Relaxed surfaces of Sc3SbS3 (I4132)

Miller indices refer to the conventional cell with roughly a = 11.0 Å. A slab's termination, or an adsorbate's site, needn't be the most stable one. Unless it was free, the lattice is the bulk crystal's, which may come from another functional.

A (100) slab (24 S, 8 Sb and 24 Sc atoms), relaxed in r2SCAN:
56
Lattice="10.8881 0 0 0 10.8881 0 0 0 23.3696" pbc="T T F"
Sb 9.565 6.83 7.267
Sb 1.323 9.502 7.267
S 9.705 1.41 7.515
S 1.183 4.034 7.515
S 3.865 1.252 7.651
S 7.023 4.192 7.651
Sc 6.727 6.711 7.652
S 4.096 6.929 7.677
S 6.792 9.403 7.677
Sc 4.161 9.621 7.652
Sc 1.48 6.544 7.752
Sc 9.409 9.788 7.752
Sc 1.313 1.517 7.888
Sc 9.576 3.927 7.888
Sc 4.063 1.533 10.083
Sc 6.825 3.911 10.083
S 1.357 6.903 10.225
S 9.532 9.43 10.225
Sc 3.956 6.646 10.313
Sc 6.932 9.687 10.313
S 1.436 1.252 10.394
S 6.697 1.347 10.441
S 4.191 4.097 10.441
S 9.452 4.192 10.394
Sb 6.821 6.805 10.391
Sc 9.672 6.789 10.367
Sc 1.217 9.544 10.367
Sb 4.067 9.527 10.391
S 4.191 6.791 12.929
S 6.697 9.541 12.929
Sc 1.217 1.344 13.003
Sb 4.067 1.361 12.978
Sb 6.821 4.083 12.978
Sc 9.672 4.1 13.003
S 9.452 6.696 12.976
S 1.436 9.636 12.976
Sc 6.932 1.202 13.056
S 9.532 1.459 13.144
S 1.357 3.986 13.144
Sc 3.956 4.242 13.056
Sc 6.825 6.977 13.286
Sc 4.063 9.355 13.286
Sc 9.576 6.961 15.481
Sc 1.313 9.371 15.481
Sc 9.409 1.1 15.618
Sc 1.48 4.344 15.618
Sc 4.161 1.267 15.718
S 6.792 1.485 15.693
S 4.096 3.959 15.693
Sc 6.727 4.177 15.718
S 7.023 6.697 15.719
S 3.865 9.636 15.719
S 1.183 6.854 15.855
S 9.705 9.478 15.855
Sb 1.323 1.386 16.103
Sb 9.565 4.058 16.103

A (310) slab (36 S, 12 Sb and 36 Sc atoms), relaxed in r2SCAN with the first 34 atoms held:
84
Lattice="10.8881 0 0 -5.4441 17.2157 0 0 0 27.1429" pbc="T T F"
Sc 4.083 15.398 11.658
S 6.708 6.794 11.819
S 1.458 6.917 11.758
S 1.458 15.463 11.942
S -4.18 15.586 11.881
Sc 4.083 6.982 12.042
S 4.083 0.983 12.649
S 3.986 9.499 12.619
Sc 6.653 0.717 12.663
Sb 9.527 0.861 12.711
S -1.264 9.561 12.741
Sc 1.361 9.277 12.807
Sc 1.513 0.813 12.855
S 1.361 3.382 13.449
Sc -1.513 12.099 13.427
Sc 4.235 11.907 13.523
Sb 6.805 3.443 13.571
Sc 9.679 3.587 13.619
Sb 1.361 12.051 13.571
Sc 3.931 3.395 13.715
S 6.805 12.112 13.694
Sc 6.805 6.217 14.336
Sc -3.931 14.681 14.288
S 4.18 5.934 14.402
Sb 4.083 14.633 14.432
S -1.458 5.995 14.524
S -1.361 14.511 14.494
Sc 1.209 14.777 14.48
Sc -1.361 8.512 15.101
S 6.902 0.031 15.201
S 1.264 8.7 15.324
S -4.18 17.124 15.262
S 6.902 8.577 15.385
Sc 9.527 0.096 15.485
S 9.844 2.486 7.52
S 3.851 2.745 7.651
Sc 1.306 2.958 7.769
Sc 4.194 5.136 8.387
S 6.711 5.371 8.535
S 1.475 5.278 8.558
Sb 4.046 7.918 8.986
S -1.426 8.011 9.212
Sc 1.077 7.669 9.411
Sc 6.953 7.744 9.5
Sc 9.418 2.096 9.829
Sb 1.37 10.444 9.808
Sc 4.182 1.813 10.023
S 6.829 10.226 9.974
Sb 1.328 1.482 10.07
S 6.798 1.8 10.23
Sc -1.541 10.267 10.35
Sc 4.324 10.402 10.299
Sc 6.95 4.41 10.792
Sb 4.072 4.361 11.036
S -1.295 12.725 11.019
S 3.916 12.907 11.037
Sc 1.198 12.989 11.022
S -1.346 4.289 11.082
Sc 1.206 4.389 11.068
Sc 6.642 2.505 16.121
S 9.36 2.588 16.106
S 4.149 2.769 16.124
Sb -1.372 11.133 16.107
Sc 6.65 11.105 16.075
S 4.098 11.205 16.061
Sc 1.506 11.084 16.351
Sc -1.12 5.092 16.844
Sc 3.904 5.227 16.793
S 1.354 13.694 16.913
Sc -1.262 13.681 17.12
Sb -4.116 14.012 17.073
S 1.385 5.268 17.168
Sb 6.814 5.05 17.335
Sc 3.974 13.399 17.314
Sc 1.509 7.75 17.643
Sc 6.521 7.825 17.732
S 4.018 7.483 17.931
Sb -1.398 7.576 18.157
S 1.267 10.123 18.608
S 6.919 10.216 18.585
Sc -1.25 10.358 18.756
Sc 6.75 12.536 19.374
S -1.593 12.749 19.491
S 4.4 13.008 19.623
